Relaxed crystal structures

Fe2Ge (P-3m1), relaxed in r2SCAN:
{"group": "P-3m1", "cell": {"a": 4.062, "c": 2.645}, "sites": [["Fe", "2d", "1/3", "2/3", 0.3493], ["Ge", "1a", 0, 0, 0]]}

Fe2Ge (P-3m1), relaxed in r2SCAN:
{"group": "P-3m1", "cell": {"a": 5.099, "c": 10.447}, "sites": [["Fe", "6i", 0.5032, 0.4968, 0.1948], ["Fe", "6i", 0.8332, 0.1668, 0.3998], ["Ge", "2d", "1/3", "2/3", 0.0025], ["Ge", "2c", 0, 0, 0.1966], ["Ge", "2d", "1/3", "2/3", 0.3952]]}

Fe2Sb (P-3m1), relaxed in r2SCAN:
{"group": "P-3m1", "cell": {"a": 5.462, "c": 11.046}, "sites": [["Fe", "6i", 0.5114, 0.4886, 0.2054], ["Fe", "6i", 0.8351, 0.1649, 0.3991], ["Sb", "2d", "1/3", "2/3", 0.0059], ["Sb", "2c", 0, 0, 0.1927], ["Sb", "2d", "1/3", "2/3", 0.4009]]}

Fe2Sb (P4/nmm), relaxed in r2SCAN:
{"group": "P4/nmm", "origin": 2, "cell": {"a": 4.025, "c": 6.038}, "sites": [["Fe", "2a", 0.75, 0.25, 0], ["Fe", "2c", 0.25, 0.25, 0.2398], ["Sb", "2c", 0.25, 0.25, 0.7025]]}

Fe2Cu (C2/m), relaxed in r2SCAN:
{"group": "C2/m", "cell": {"a": 3.998, "b": 2.903, "c": 24.187, "beta": 90.22}, "sites": [["Fe", "4i", 0.2511, 0, 0.0417], ["Fe", "4i", 0.7532, 0, 0.1254], ["Fe", "4i", 0.2552, 0, 0.2088], ["Fe", "4i", 0.7572, 0, 0.2921], ["Cu", "4i", 0.2588, 0, 0.3765], ["Cu", "4i", 0.7543, 0, 0.4589]]}

Fe2As (R-3m), relaxed in r2SCAN:
{"group": "R-3m", "cell": {"a": 5.188, "c": 31.755}, "sites": [["Fe", "18h", 0.4966, 0.5034, 0.0633], ["Fe", "18h", 0.4918, 0.5082, 0.2003], ["As", "6c", 0, 0, 0.07], ["As", "6c", 0, 0, 0.2007], ["As", "6c", 0, 0, 0.3325]]}

Fe2Sb (R-3m), relaxed in r2SCAN:
{"group": "R-3m", "cell": {"a": 5.482, "c": 33.111}, "sites": [["Fe", "18h", 0.4896, 0.5104, 0.0678], ["Fe", "18h", 0.4826, 0.5174, 0.2006], ["Sb", "6c", 0, 0, 0.068], ["Sb", "6c", 0, 0, 0.199], ["Sb", "6c", 0, 0, 0.3314]]}

Fe2Cu (Fmmm), relaxed in r2SCAN:
{"group": "Fmmm", "cell": {"a": 2.897, "b": 4.001, "c": 36.316}, "sites": [["Fe", "8i", 0, 0, 0.1112], ["Fe", "8i", 0, 0, 0.2222], ["Fe", "8i", 0, 0, 0.3333], ["Cu", "4a", 0, 0, 0], ["Cu", "8i", 0, 0, 0.445]]}
